Relaxed structures: P4/mbm Hf3Si2(110) on F-43m AlSb(110)

3 cells of Hf3Si2(110) on 4 of AlSb(110), with [001] along [1-1-1]; the film is strained by +1.9% and −2.3% in the plane and +0.4% along its normal. The learned potential PET-MAD placed the film on the substrate, for up to three pairs of terminations. DFT then relaxed up to 6 Å on each side of the interface, with the rest of the substrate held and the rest of the film rigid, and the same atoms of each slab alone.

The interface (44 Al, 54 Hf, 44 Sb and 36 Si atoms), relaxed in r2SCAN+rVV10:
178
Lattice="8.7189 6.1652 0 -8.7189 6.1652 0 0 0 51.2" pbc="T T F"
Sb -2.184 1.735 6.8
Sb 2.175 1.735 6.8
Sb -2.184 7.9 6.8
Sb 2.175 7.9 6.8
Al -0.007 0.486 7.61
Al -4.366 6.652 7.61
Al -0.007 6.652 7.61
Al 4.353 6.652 7.61
Al -2.177 3.056 9.128
Al 2.182 3.056 9.128
Al -2.177 9.221 9.128
Al 2.182 9.221 9.128
Sb -4.357 4.606 9.267
Sb 0.002 4.606 9.267
Sb 4.361 4.606 9.267
Sb 0.002 10.772 9.267
Al -0.001 0.02 11.426
Sb -2.178 1.57 11.381
Sb 2.181 1.571 11.381
Al -4.36 6.186 11.426
Al -0.001 6.186 11.426
Al 4.359 6.186 11.426
Sb -2.178 7.736 11.381
Sb 2.181 7.736 11.381
Al -2.18 3.083 13.583
Al 2.18 3.083 13.583
Sb -4.359 4.624 13.583
Sb 0 4.624 13.583
Sb 4.359 4.624 13.583
Al -2.18 9.248 13.583
Al 2.18 9.248 13.583
Sb 0 10.789 13.583
Al 0 0 15.763
Sb -2.18 1.541 15.763
Sb 2.18 1.541 15.763
Al -4.359 6.165 15.763
Al 0 6.165 15.763
Al 4.359 6.165 15.763
Sb -2.18 7.706 15.763
Sb 2.18 7.707 15.763
Al -2.18 3.083 17.943
Al 2.18 3.083 17.943
Sb -4.359 4.624 17.943
Sb 0 4.624 17.943
Sb 4.359 4.624 17.943
Al -2.18 9.248 17.943
Al 2.18 9.248 17.943
Sb 0 10.789 17.943
Al 0 0 20.122
Sb -2.18 1.541 20.122
Sb 2.18 1.541 20.122
Al -4.359 6.165 20.122
Al 0 6.165 20.122
Al 4.359 6.165 20.122
Sb -2.18 7.706 20.122
Sb 2.18 7.707 20.122
Al -2.18 3.083 22.302
Al 2.18 3.083 22.302
Sb -4.359 4.624 22.302
Sb 0 4.624 22.302
Sb 4.359 4.624 22.302
Al -2.18 9.248 22.302
Al 2.18 9.248 22.302
Sb 0 10.789 22.302
Al 0.053 6.227 24.432
Sb -2.196 7.622 24.387
Sb 6.534 7.571 24.36
Al -8.634 6.169 24.474
Al 4.295 6.155 24.485
Sb -6.475 7.731 24.515
Sb 2.197 7.784 24.499
Al -4.368 6.092 24.554
Al -2.247 9.405 26.303
Al -2.274 2.961 26.442
Sb -0.032 4.481 26.457
Sb 0.006 10.782 26.631
Al 2.319 3.07 26.738
Sb 4.393 4.812 26.77
Al 2.181 9.193 26.78
Sb -4.348 4.655 26.858
Al -1.951 5.207 28.387
Sb 2.37 7.143 28.504
Sb -2.647 8.111 28.538
Sb -2.253 1.99 28.932
Sb 2.14 1.596 28.981
Al -0.405 11.82 29.055
Al 0.591 4.383 29.181
Al 5.399 5.506 29.326
Hf -4.379 4.966 30.139
Hf 1.381 9.238 30.224
Hf -1.184 6.883 30.491
Hf 4.275 7.984 30.911
Hf -4.291 8.091 30.939
Hf -1.536 9.975 30.947
Hf -1.534 3.942 30.963
Hf -7.143 5.988 31.03
Hf 1.682 6.128 31.047
Hf 7.278 6.965 31.588
Hf 1.479 2.971 31.662
Hf 4.398 4.955 31.859
Si -2.947 5.995 32.197
Si 2.958 10.096 32.196
Si 0.11 8.121 32.29
Si 0.738 0.889 33.371
Si -0.705 2.89 33.36
Si 3.633 2.904 33.423
Hf -3.328 3.553 33.418
Si 6.599 4.976 33.416
Hf -0.433 5.606 33.427
Hf -5.34 6.399 33.437
Si 5.168 7.029 33.396
Hf -2.426 8.436 33.426
Si 2.205 4.955 33.457
Hf 2.535 7.656 33.474
Hf 0.502 10.524 33.457
Si -2.873 5.989 34.668
Si 0.034 8.056 34.691
Si 2.944 10.119 34.666
Hf 1.467 2.912 35.124
Hf 4.404 4.97 35.141
Hf 7.313 7.024 35.129
Hf -1.418 3.942 35.914
Hf -7.23 6.001 35.914
Hf 1.488 5.997 35.914
Hf -4.323 8.056 35.914
Hf 4.395 8.052 35.914
Hf -1.417 10.111 35.914
Hf -4.325 4.971 36.679
Hf -1.418 7.026 36.679
Hf 1.488 9.082 36.679
Si 0.037 1.889 37.171
Si 2.943 3.944 37.171
Si 5.849 5.999 37.171
Hf -2.425 2.29 38.393
Hf 0.481 4.345 38.393
Si -6.494 4.952 38.396
Si -2.155 4.992 38.393
Hf 3.387 6.4 38.393
Si -3.587 7.007 38.396
Si 0.751 7.047 38.393
Hf -6.222 7.652 38.394
Si -0.681 9.062 38.396
Si 3.658 9.102 38.393
Hf -3.316 9.707 38.394
Hf -0.41 11.762 38.394
Si 0.036 1.89 39.603
Si 2.942 3.945 39.603
Si 5.849 6 39.603
Hf -4.325 4.971 40.108
Hf -1.418 7.026 40.108
Hf 1.488 9.081 40.108
Hf -1.421 3.947 40.855
Hf -7.23 5.995 40.855
Hf 1.485 6.002 40.855
Hf -4.324 8.05 40.855
Hf 4.391 8.057 40.855
Hf -1.417 10.105 40.855
Hf 1.487 2.919 41.632
Hf 4.393 4.974 41.632
Hf 7.299 7.029 41.632
Si -2.872 6.002 42.103
Si 0.034 8.056 42.103
Si 2.941 10.112 42.103
Si 0.74 0.894 43.302
Si -0.671 2.886 43.304
Si 3.646 2.949 43.302
Hf -3.313 3.542 43.347
Si 2.236 4.941 43.304
Si 6.552 5.004 43.302
Hf -0.406 5.597 43.347
Si 5.142 6.996 43.304
Hf 2.5 7.652 43.347
Hf -5.336 6.404 43.35
Hf -2.43 8.459 43.35
Hf 0.476 10.514 43.35
Si -2.869 6.002 44.459
Si 0.037 8.057 44.459
Si 2.943 10.112 44.459

The strained slab of P4/mbm Hf3Si2(110) alone (54 Hf and 36 Si atoms), relaxed in r2SCAN+rVV10:
90
Lattice="8.7189 6.1652 0 -8.7189 6.1652 0 0 0 28" pbc="T T F"
Hf -4.3 4.971 6.91
Hf -1.394 7.026 6.91
Hf 1.513 9.081 6.91
Hf -1.416 3.975 7.589
Hf -7.183 5.965 7.589
Hf 1.49 6.03 7.589
Hf -4.277 8.02 7.589
Hf 4.396 8.085 7.589
Hf -1.371 10.075 7.589
Hf 1.512 2.915 8.355
Hf 4.419 4.97 8.355
Hf 7.325 7.025 8.355
Si -2.847 5.998 8.844
Si 0.06 8.053 8.844
Si 2.966 10.108 8.844
Si 0.784 0.862 10.012
Si -0.665 2.913 10.013
Si 3.69 2.917 10.012
Hf -3.295 3.546 10.035
Si 2.242 4.968 10.013
Si 6.596 4.972 10.012
Hf -0.388 5.601 10.035
Hf -5.306 6.394 10.036
Si 5.148 7.023 10.013
Hf 2.518 7.656 10.035
Hf -2.399 8.449 10.036
Hf 0.507 10.504 10.036
Si -2.847 5.997 11.276
Si 0.059 8.052 11.276
Si 2.965 10.107 11.276
Hf 1.513 2.915 11.737
Hf 4.419 4.97 11.737
Hf 7.326 7.025 11.737
Hf -1.394 3.94 12.519
Hf -7.206 5.999 12.519
Hf 1.512 5.995 12.519
Hf -4.3 8.054 12.519
Hf 4.419 8.05 12.519
Hf -1.393 10.109 12.519
Hf -4.301 4.97 13.284
Hf -1.395 7.025 13.284
Hf 1.512 9.08 13.284
Si 0.06 1.887 13.776
Si 2.967 3.942 13.776
Si 5.873 5.997 13.776
Hf -2.401 2.288 14.999
Hf 0.505 4.343 14.999
Si -6.47 4.95 15.001
Si -2.131 4.99 14.998
Hf 3.411 6.398 14.999
Si -3.564 7.005 15.001
Si 0.775 7.045 14.998
Hf -6.198 7.65 14.999
Si -0.657 9.06 15.001
Si 3.682 9.1 14.998
Hf -3.292 9.705 14.999
Hf -0.386 11.761 14.999
Si 0.06 1.888 16.208
Si 2.966 3.943 16.208
Si 5.872 5.998 16.208
Hf -4.301 4.969 16.714
Hf -1.395 7.024 16.714
Hf 1.512 9.079 16.714
Hf -1.397 3.945 17.46
Hf -7.206 5.993 17.46
Hf 1.509 6 17.46
Hf -4.3 8.048 17.46
Hf 4.415 8.055 17.46
Hf -1.394 10.103 17.46
Hf 1.51 2.917 18.237
Hf 4.417 4.972 18.237
Hf 7.323 7.027 18.237
Si -2.848 6 18.709
Si 0.058 8.055 18.709
Si 2.965 10.11 18.709
Si 0.763 0.892 19.908
Si -0.647 2.884 19.91
Si 3.67 2.947 19.908
Si 2.259 4.939 19.91
Si 6.576 5.002 19.908
Si 5.166 6.994 19.91
Hf -3.289 3.54 19.953
Hf -0.383 5.595 19.953
Hf -5.312 6.402 19.956
Hf 2.524 7.65 19.953
Hf -2.406 8.457 19.956
Hf 0.5 10.513 19.956
Si -2.846 6 21.065
Si 0.061 8.055 21.065
Si 2.967 10.11 21.065

The interface (44 Al, 54 Hf, 44 Sb and 36 Si atoms), relaxed in r2SCAN+rVV10:
178
Lattice="8.7189 6.1652 0 -8.7189 6.1652 0 0 0 50.4" pbc="T T F"
Sb -2.184 1.735 6.681
Sb 2.175 1.735 6.681
Sb -2.184 7.9 6.681
Sb 2.175 7.9 6.681
Al -0.007 0.486 7.491
Al -4.366 6.652 7.491
Al -0.007 6.652 7.491
Al 4.353 6.652 7.491
Al -2.177 3.056 9.009
Al 2.182 3.056 9.009
Al -2.177 9.221 9.009
Al 2.182 9.221 9.009
Sb -4.357 4.606 9.147
Sb 0.002 4.606 9.147
Sb 4.361 4.606 9.147
Sb 0.002 10.772 9.147
Al -0.001 0.02 11.307
Sb -2.178 1.57 11.262
Sb 2.181 1.571 11.262
Al -4.36 6.186 11.307
Al -0.001 6.186 11.307
Al 4.359 6.186 11.307
Sb -2.178 7.736 11.262
Sb 2.181 7.736 11.262
Al -2.18 3.083 13.464
Al 2.18 3.083 13.464
Sb -4.359 4.624 13.464
Sb 0 4.624 13.464
Sb 4.359 4.624 13.464
Al -2.18 9.248 13.464
Al 2.18 9.248 13.464
Sb 0 10.789 13.464
Al 0 0 15.644
Sb -2.18 1.541 15.644
Sb 2.18 1.541 15.644
Al -4.359 6.165 15.644
Al 0 6.165 15.644
Al 4.359 6.165 15.644
Sb -2.18 7.706 15.644
Sb 2.18 7.707 15.644
Al -2.18 3.083 17.823
Al 2.18 3.083 17.823
Sb -4.359 4.624 17.823
Sb 0 4.624 17.823
Sb 4.359 4.624 17.823
Al -2.18 9.248 17.823
Al 2.18 9.248 17.823
Sb 0 10.789 17.823
Al 0 0 20.003
Sb -2.18 1.541 20.003
Sb 2.18 1.541 20.003
Al -4.359 6.165 20.003
Al 0 6.165 20.003
Al 4.359 6.165 20.003
Sb -2.18 7.706 20.003
Sb 2.18 7.707 20.003
Al -2.18 3.083 22.183
Al 2.18 3.083 22.183
Sb -4.359 4.624 22.183
Sb 0 4.624 22.183
Sb 4.359 4.624 22.183
Al -2.18 9.248 22.183
Al 2.18 9.248 22.183
Sb 0 10.789 22.183
Al -0.028 0.115 24.257
Sb -6.499 7.66 24.29
Sb 2.189 7.671 24.297
Al -4.313 6.137 24.393
Al -0.012 6.129 24.42
Al 4.357 6.135 24.351
Sb -2.168 7.721 24.444
Sb 6.482 7.739 24.364
Al 2.217 9.398 26.305
Sb 0.021 10.877 26.348
Al 2.127 2.996 26.452
Sb 4.275 4.571 26.514
Al -2.275 3.059 26.58
Sb -0.035 4.518 26.582
Al -2.126 9.358 26.589
Sb -4.324 4.76 26.693
Sb 1.712 7.681 28.271
Sb -6.682 7.591 28.644
Al 3.823 6.115 28.65
Sb 6.294 7.554 28.676
Al -0.029 11.68 28.855
Al 0.397 5.484 29.076
Al -4.256 6.159 29.117
Sb -1.774 9.125 29.314
Si 1.531 9.616 29.939
Si -1.913 6.294 30.008
Si -4.913 4.058 30.188
Hf -0.397 1.408 30.714
Hf 2.298 3.506 30.691
Hf 5.482 5.399 30.728
Hf -6.301 6.365 31.317
Hf 2.498 6.538 31.255
Hf -3.297 2.352 31.389
Hf -3.542 8.421 31.397
Hf -0.395 10.64 31.436
Hf -0.522 4.389 31.451
Hf -3.424 5.422 32.116
Hf -0.508 7.535 32.087
Hf 2.463 9.547 32.383
Si 3.891 4.425 32.59
Si 1.007 2.362 32.665
Si 6.844 6.495 32.664
Hf 1.442 4.812 33.827
Si -1.207 5.479 33.847
Hf 4.338 6.871 33.822
Si -2.652 7.489 33.837
Si 1.676 7.47 33.827
Hf -5.28 8.148 33.847
Hf -2.39 10.192 33.835
Hf -1.447 2.759 33.881
Si -4.055 3.397 33.895
Si -5.533 5.461 33.886
Hf -8.162 6.072 33.883
Si 0.232 9.535 33.885
Si 0.994 2.374 35.107
Si 3.891 4.428 35.084
Si 6.795 6.471 35.104
Hf -3.361 5.454 35.593
Hf -0.481 7.5 35.57
Hf 2.44 9.548 35.584
Hf -0.466 4.423 36.344
Hf -6.279 6.474 36.344
Hf 2.441 6.478 36.344
Hf -3.373 8.529 36.344
Hf 5.347 8.533 36.344
Hf -0.466 10.584 36.344
Hf -0.467 1.338 37.109
Hf 2.439 3.393 37.109
Hf 5.346 5.448 37.109
Si -4.825 4.42 37.601
Si -1.918 6.475 37.601
Si 0.988 8.53 37.601
Si 1.703 1.358 38.823
Si 0.27 3.374 38.826
Si 4.609 3.413 38.823
Hf -2.364 4.019 38.824
Si 3.177 5.429 38.826
Si 7.515 5.468 38.823
Hf 0.542 6.074 38.824
Hf -4.38 6.877 38.824
Si 6.083 7.484 38.826
Hf 3.448 8.129 38.824
Hf -1.474 8.932 38.824
Hf 1.433 10.987 38.824
Si -4.825 4.422 40.05
Si -1.918 6.477 40.05
Si 0.988 8.532 40.05
Hf -0.467 1.337 40.551
Hf 2.439 3.392 40.551
Hf 5.345 5.447 40.551
Hf -0.462 4.412 41.283
Hf -6.286 6.483 41.282
Hf 2.444 6.467 41.283
Hf -3.379 8.538 41.282
Hf 5.35 8.523 41.283
Hf -0.473 10.593 41.282
Hf -3.374 5.449 42.101
Hf -0.468 7.504 42.101
Hf 2.439 9.559 42.101
Si 0.986 2.365 42.642
Si 3.893 4.42 42.642
Si 6.799 6.475 42.642
Hf -1.514 2.82 43.629
Hf 1.392 4.875 43.629
Hf -8.139 6.022 43.628
Hf 4.298 6.93 43.629
Hf -5.233 8.077 43.628
Hf -2.327 10.132 43.628
Si -4.108 3.404 43.763
Si -5.546 5.437 43.767
Si -1.202 5.459 43.763
Si -2.64 7.492 43.767
Si 1.704 7.514 43.763
Si 0.266 9.547 43.767

The strained slab of P4/mbm Hf3Si2(110) alone (54 Hf and 36 Si atoms), relaxed in r2SCAN+rVV10:
90
Lattice="8.7189 6.1652 0 -8.7189 6.1652 0 0 0 26.88" pbc="T T F"
Si 1.417 11.074 6.5
Si -4.975 4.417 6.762
Si -1.769 6.605 6.833
Hf -0.329 1.139 7.316
Hf 2.508 3.486 7.267
Hf 5.284 5.453 7.285
Hf -0.426 4.466 7.939
Hf 5.31 8.517 7.924
Hf 2.418 6.439 7.993
Hf -6.105 6.643 8.039
Hf -3.349 8.556 7.961
Hf -0.644 10.449 7.982
Hf -3.359 5.446 8.698
Hf 2.383 9.563 8.797
Hf -0.433 7.501 8.863
Si 1.012 2.403 9.209
Si 6.785 6.465 9.21
Si 3.893 4.436 9.266
Hf -1.47 2.752 10.403
Si -4.104 3.404 10.416
Hf -8.18 6.105 10.446
Hf 4.336 6.885 10.445
Hf 1.435 4.837 10.46
Si -1.197 5.441 10.454
Si -5.551 5.458 10.453
Si -2.644 7.498 10.461
Si 1.73 7.511 10.473
Hf -5.258 8.167 10.485
Si 0.25 9.586 10.479
Hf -2.381 10.196 10.482
Si 0.979 2.379 11.685
Si 3.885 4.446 11.708
Si 6.8 6.496 11.685
Hf -3.37 5.449 12.173
Hf -0.465 7.505 12.18
Hf 2.443 9.572 12.17
Hf -0.467 4.435 12.943
Hf -6.28 6.486 12.943
Hf 2.439 6.49 12.943
Hf -3.374 8.541 12.943
Hf 5.346 8.545 12.943
Hf -0.468 10.596 12.943
Hf -0.468 1.35 13.708
Hf 2.438 3.405 13.708
Hf 5.344 5.46 13.708
Si -4.826 4.433 14.2
Si -1.92 6.488 14.2
Si 0.987 8.543 14.2
Si 1.701 1.371 15.422
Si 0.269 3.386 15.425
Si 4.608 3.426 15.422
Hf -2.366 4.031 15.423
Si 3.175 5.441 15.425
Si 7.514 5.481 15.422
Hf 0.54 6.086 15.423
Hf -4.381 6.889 15.423
Si 6.082 7.496 15.425
Hf 3.447 8.141 15.423
Hf -1.475 8.944 15.423
Hf 1.431 10.999 15.423
Si -4.826 4.434 16.65
Si -1.92 6.489 16.65
Si 0.987 8.544 16.65
Hf -0.468 1.349 17.15
Hf 2.438 3.404 17.15
Hf 5.344 5.459 17.15
Hf -0.464 4.425 17.882
Hf -6.287 6.495 17.881
Hf 2.443 6.48 17.882
Hf 5.349 8.535 17.882
Hf -3.381 8.55 17.881
Hf -0.474 10.606 17.881
Hf -3.375 5.462 18.7
Hf -0.469 7.517 18.7
Hf 2.437 9.572 18.7
Si 0.985 2.377 19.242
Si 3.891 4.432 19.242
Si 6.798 6.487 19.242
Hf -1.516 2.832 20.229
Hf 1.391 4.887 20.229
Hf -8.141 6.034 20.227
Hf 4.297 6.942 20.229
Hf -5.234 8.089 20.227
Hf -2.328 10.144 20.227
Si -4.11 3.416 20.363
Si -5.548 5.449 20.367
Si -1.203 5.471 20.363
Si -2.641 7.504 20.367
Si 1.703 7.526 20.363
Si 0.265 9.559 20.367

The interface (44 Al, 54 Hf, 44 Sb and 36 Si atoms), relaxed in r2SCAN+rVV10:
178
Lattice="8.7189 6.1652 0 -8.7189 6.1652 0 0 0 51.2" pbc="T T F"
Sb -2.184 1.735 6.851
Sb 2.175 1.735 6.851
Sb -2.184 7.9 6.851
Sb 2.175 7.9 6.851
Al -0.007 0.486 7.661
Al -4.366 6.652 7.661
Al -0.007 6.652 7.661
Al 4.353 6.652 7.661
Al -2.177 3.056 9.179
Al 2.182 3.056 9.179
Al -2.177 9.221 9.179
Al 2.182 9.221 9.179
Sb -4.357 4.606 9.318
Sb 0.002 4.606 9.318
Sb 4.361 4.606 9.318
Sb 0.002 10.772 9.318
Sb -2.178 1.57 11.432
Sb 2.181 1.571 11.432
Sb -2.178 7.736 11.432
Sb 2.181 7.736 11.432
Al -0.001 0.02 11.477
Al -4.36 6.186 11.477
Al -0.001 6.186 11.477
Al 4.359 6.186 11.477
Al -2.18 3.083 13.634
Al 2.18 3.083 13.634
Sb -4.359 4.624 13.634
Sb 0 4.624 13.634
Sb 4.359 4.624 13.634
Al -2.18 9.248 13.634
Al 2.18 9.248 13.634
Sb 0 10.789 13.634
Al 0 0 15.814
Sb -2.18 1.541 15.814
Sb 2.18 1.541 15.814
Al -4.359 6.165 15.814
Al 0 6.165 15.814
Al 4.359 6.165 15.814
Sb -2.18 7.706 15.814
Sb 2.18 7.707 15.814
Al -2.18 3.083 17.994
Al 2.18 3.083 17.994
Sb -4.359 4.624 17.994
Sb 0 4.624 17.994
Sb 4.359 4.624 17.994
Al -2.18 9.248 17.994
Al 2.18 9.248 17.994
Sb 0 10.789 17.994
Al 0 0 20.174
Sb -2.18 1.541 20.174
Sb 2.18 1.541 20.174
Al -4.359 6.165 20.174
Al 0 6.165 20.174
Al 4.359 6.165 20.174
Sb -2.18 7.706 20.174
Sb 2.18 7.707 20.174
Al -2.18 3.083 22.353
Al 2.18 3.083 22.353
Sb -4.359 4.624 22.353
Sb 0 4.624 22.353
Sb 4.359 4.624 22.353
Al -2.18 9.248 22.353
Al 2.18 9.248 22.353
Sb 0 10.789 22.353
Sb 2.197 1.574 24.536
Al 4.349 6.134 24.511
Al -8.672 6.183 24.539
Al 0.011 6.202 24.515
Sb 6.542 7.642 24.466
Sb -2.194 7.706 24.543
Sb 2.203 7.699 24.513
Al -4.379 6.165 24.553
Al -2.187 3.237 26.41
Sb 0.017 4.649 26.677
Sb 4.347 4.63 26.695
Al -2.203 9.253 26.726
Al 2.147 9.254 26.66
Sb -0.023 10.77 26.709
Al 2.146 3.072 26.754
Sb -4.403 4.652 26.772
Al 4.313 6.535 28.556
Sb -6.247 7.394 28.705
Sb -2.414 2.217 28.821
Sb -2.042 7.655 28.849
Sb 1.976 7.651 28.827
Al -0.035 5.825 29.07
Al -3.95 5.84 29.231
Al 0.438 11.371 29.244
Si 1.512 3.124 30.179
Si 7.586 6.803 30.218
Si 4.66 4.871 30.267
Hf -0.878 3.351 31.333
Si -3.523 4.062 31.336
Hf 2.091 5.465 31.332
Hf -4.635 8.676 31.303
Hf 5.023 7.44 31.397
Si 2.381 8.211 31.397
Si 0.954 10.178 31.388
Si -4.873 6.01 31.518
Si -0.551 6.037 31.509
Hf -7.482 6.745 31.463
Si -1.969 8.002 31.469
Hf -1.717 10.696 31.495
Si -1.258 0.893 32.597
Si 1.654 3.005 32.579
Si 4.536 5.018 32.609
Hf -5.611 3.997 33.092
Hf -2.698 6.003 33.134
Hf 0.197 8.119 33.059
Hf -2.719 2.96 33.819
Hf 3.089 7.077 33.815
Hf -2.74 9.103 33.837
Hf 0.2 11.191 33.846
Hf 0.204 5.011 33.854
Hf -5.61 7.097 33.872
Hf 0.197 1.94 34.575
Hf 3.09 3.994 34.583
Hf 6.004 6.037 34.581
Si -4.176 5.007 35.104
Si -1.248 7.076 35.093
Si 1.644 9.132 35.09
Si -1.977 1.917 36.314
Si 2.362 1.956 36.311
Si 0.929 3.972 36.314
Si 5.268 4.012 36.311
Hf -1.705 4.617 36.312
Hf -6.627 5.42 36.311
Si 3.836 6.027 36.314
Si 8.174 6.067 36.311
Hf 1.201 6.672 36.312
Hf -3.721 7.475 36.311
Hf 4.107 8.727 36.312
Hf -0.815 9.53 36.311
Si -4.167 5.019 37.536
Si -1.261 7.074 37.536
Si 1.645 9.129 37.536
Hf 0.193 1.934 38.029
Hf 3.099 3.989 38.029
Hf 6.006 6.044 38.029
Hf -2.714 2.962 38.793
Hf 0.193 5.017 38.793
Hf -5.619 7.076 38.793
Hf 3.099 7.072 38.793
Hf -2.713 9.131 38.793
Hf 0.193 11.186 38.793
Hf -5.62 3.993 39.562
Hf -2.714 6.048 39.562
Hf 0.193 8.103 39.562
Si -1.258 0.909 40.029
Si 1.648 2.964 40.029
Si 4.554 5.019 40.029
Hf -0.812 3.36 41.258
Si -3.441 3.995 41.267
Hf 2.094 5.415 41.258
Si -4.89 6.044 41.271
Si -0.535 6.05 41.267
Hf -7.518 6.68 41.257
Hf 5.001 7.47 41.258
Si -1.983 8.099 41.271
Si 2.372 8.105 41.267
Hf -4.611 8.735 41.257
Si 0.923 10.154 41.271
Hf -1.705 10.79 41.257
Si -1.258 0.91 42.45
Si 1.648 2.965 42.45
Si 4.555 5.02 42.45
Hf -5.619 3.99 42.921
Hf -2.712 6.045 42.921
Hf 0.194 8.101 42.921
Hf -2.697 2.941 43.731
Hf 0.209 4.996 43.731
Hf -5.636 7.098 43.731
Hf 3.115 7.051 43.731
Hf -2.73 9.153 43.731
Hf 0.177 11.208 43.731
Hf 0.191 1.943 44.377
Hf 3.097 3.998 44.377
Hf 6.003 6.053 44.377

The strained slab of P4/mbm Hf3Si2(110) alone (54 Hf and 36 Si atoms), relaxed in r2SCAN+rVV10:
90
Lattice="8.7189 6.1652 0 -8.7189 6.1652 0 0 0 28" pbc="T T F"
Si -1.257 0.917 6.934
Si 1.649 2.972 6.934
Si 4.556 5.028 6.934
Hf -0.829 3.399 8.026
Si -3.462 4.032 8.03
Hf 2.078 5.454 8.026
Si -4.864 6.023 8.03
Si -0.556 6.087 8.03
Hf -7.497 6.656 8.026
Hf 4.984 7.509 8.026
Si -1.957 8.078 8.03
Si 2.35 8.142 8.03
Hf -4.591 8.711 8.026
Si 0.949 10.133 8.03
Hf -1.685 10.766 8.026
Si -1.257 0.917 9.28
Si 1.649 2.973 9.28
Si 4.556 5.028 9.28
Hf -5.616 4 9.733
Hf -2.71 6.055 9.733
Hf 0.197 8.11 9.733
Hf -2.708 2.978 10.542
Hf 0.198 5.033 10.542
Hf -5.618 7.077 10.541
Hf 3.105 7.088 10.542
Hf -2.712 9.132 10.541
Hf 0.194 11.187 10.541
Hf 0.196 1.945 11.279
Hf 3.102 4 11.279
Hf 6.008 6.055 11.279
Si -4.163 5.027 11.77
Si -1.257 7.082 11.77
Si 1.65 9.137 11.77
Si -1.973 1.925 13.001
Si 2.365 1.965 12.998
Si 0.933 3.981 13.001
Si 5.272 4.02 12.998
Hf -1.702 4.626 12.999
Hf -6.624 5.429 12.999
Si 3.839 6.036 13.001
Si 8.178 6.075 12.998
Hf 1.204 6.681 12.999
Hf -3.717 7.484 12.999
Hf 4.111 8.736 12.999
Hf -0.811 9.539 12.999
Si -4.163 5.028 14.224
Si -1.257 7.083 14.224
Si 1.649 9.138 14.224
Hf 0.197 1.943 14.716
Hf 3.103 3.998 14.716
Hf 6.009 6.053 14.716
Hf -2.71 2.971 15.481
Hf 0.196 5.026 15.481
Hf -5.616 7.085 15.481
Hf 3.102 7.081 15.481
Hf -2.709 9.14 15.481
Hf 0.197 11.195 15.481
Hf -5.616 4.002 16.25
Hf -2.71 6.057 16.25
Hf 0.196 8.112 16.25
Si -1.255 0.917 16.717
Si 1.651 2.972 16.717
Si 4.558 5.027 16.717
Hf -0.808 3.368 17.945
Hf 2.098 5.423 17.945
Hf -7.514 6.688 17.945
Hf 5.004 7.479 17.945
Hf -4.608 8.743 17.945
Hf -1.702 10.799 17.945
Si -3.437 4.004 17.955
Si -4.886 6.053 17.959
Si -0.531 6.059 17.955
Si -1.98 8.108 17.959
Si 2.375 8.114 17.955
Si 0.926 10.163 17.959
Si -1.254 0.918 19.138
Si 1.652 2.973 19.138
Si 4.558 5.028 19.138
Hf -5.615 3.999 19.608
Hf -2.709 6.054 19.608
Hf 0.198 8.109 19.608
Hf -2.694 2.95 20.418
Hf 0.213 5.005 20.418
Hf -5.632 7.107 20.419
Hf 3.119 7.06 20.418
Hf -2.726 9.162 20.419
Hf 0.18 11.217 20.419
Hf 0.194 1.952 21.065
Hf 3.101 4.007 21.065
Hf 6.007 6.062 21.065
